Relaxed point defects in CuNbO3 (C2/m)

Each is one defect in a periodic cell, named by the atoms that it adds and removes. Nearby atoms may have rearranged, and its site needn't be the most stable one. Unless it was free, the lattice is the bulk crystal's, which may come from another functional.

One Cu vacancy (Cu15Nb16O48, net moment 0.4 μB), relaxed in r2SCAN:
79
Lattice="0.0827 -8.5512 -6.7457 -0.0827 -8.5512 6.7457 -9.2967 0 -20.2767" pbc="T T T"
O -8.03 -8.561 -24.032
O -8.35 -9.997 -21.882
O -8.37 -7.206 -21.877
O -6.247 -8.581 -20.4
Cu -7.238 -8.602 -18.91
Nb -6.936 -12.851 -18.45
Nb -6.977 -4.304 -18.407
O -8.114 -5.69 -17.674
O -8.058 -14.239 -17.648
O -8.07 -11.491 -17.609
O -8.077 -2.892 -17.634
O -8.112 -8.617 -17.319
Nb -9.323 -10.296 -16.936
Nb -9.337 -6.861 -16.83
O -5.844 -9.949 -16.182
O -5.797 -7.204 -16.148
Nb -6.982 -8.547 -15.332
O -8.367 -7.159 -15.226
O -8.476 -9.945 -15.137
Cu -6.649 -12.826 -14.905
Cu -6.663 -4.26 -14.908
O -6.37 -8.628 -13.645
Cu -4.611 -11.515 -13.505
Cu -4.604 -5.612 -13.521
O -7.577 -12.814 -13.382
O -7.607 -4.219 -13.393
Cu -7.29 -8.646 -12.117
O -5.541 -14.239 -11.898
O -5.525 -11.451 -11.894
O -5.531 -5.696 -11.913
O -5.527 -2.895 -11.906
Nb -2.251 -8.545 -11.688
O -3.391 -7.179 -10.87
O -3.375 -9.937 -10.847
O -3.405 -12.845 -10.508
O -3.42 -4.296 -10.51
Nb -4.648 -14.577 -10.138
Nb -4.648 -11.097 -10.138
Nb -4.648 -6.008 -10.138
Nb -4.648 -2.536 -10.138
O -5.892 -12.845 -9.769
O -5.877 -4.296 -9.767
O -5.922 -9.937 -9.43
O -5.905 -7.179 -9.407
Nb -7.046 -8.545 -8.589
O -3.756 -14.239 -8.379
O -3.772 -11.451 -8.383
O -3.766 -5.696 -8.364
O -3.77 -2.895 -8.37
Cu -2.007 -8.646 -8.159
O -1.719 -12.814 -6.895
O -1.69 -4.219 -6.884
Cu -4.686 -11.515 -6.771
Cu -4.692 -5.612 -6.756
O -2.927 -8.628 -6.631
Cu -2.648 -12.826 -5.372
Cu -2.634 -4.26 -5.369
O -0.82 -9.945 -5.14
O -0.93 -7.159 -5.05
Nb -2.315 -8.547 -4.945
O -3.453 -9.949 -4.095
O -3.5 -7.204 -4.129
Nb 0.04 -6.861 -3.447
Nb 0.026 -10.296 -3.341
O -1.184 -8.617 -2.958
O -1.227 -11.491 -2.668
O -1.238 -14.239 -2.629
O -1.183 -5.69 -2.603
O -1.22 -2.892 -2.643
Nb -2.319 -4.304 -1.87
Nb -2.361 -12.851 -1.827
Cu -2.059 -8.602 -1.367
Cu 0 -9.919 0
Cu 0 -7.276 0
Cu 0 -1.344 0
O -3.05 -8.581 0.123
O -0.947 -9.997 1.606
O -0.927 -7.206 1.601
O -1.267 -8.561 3.756
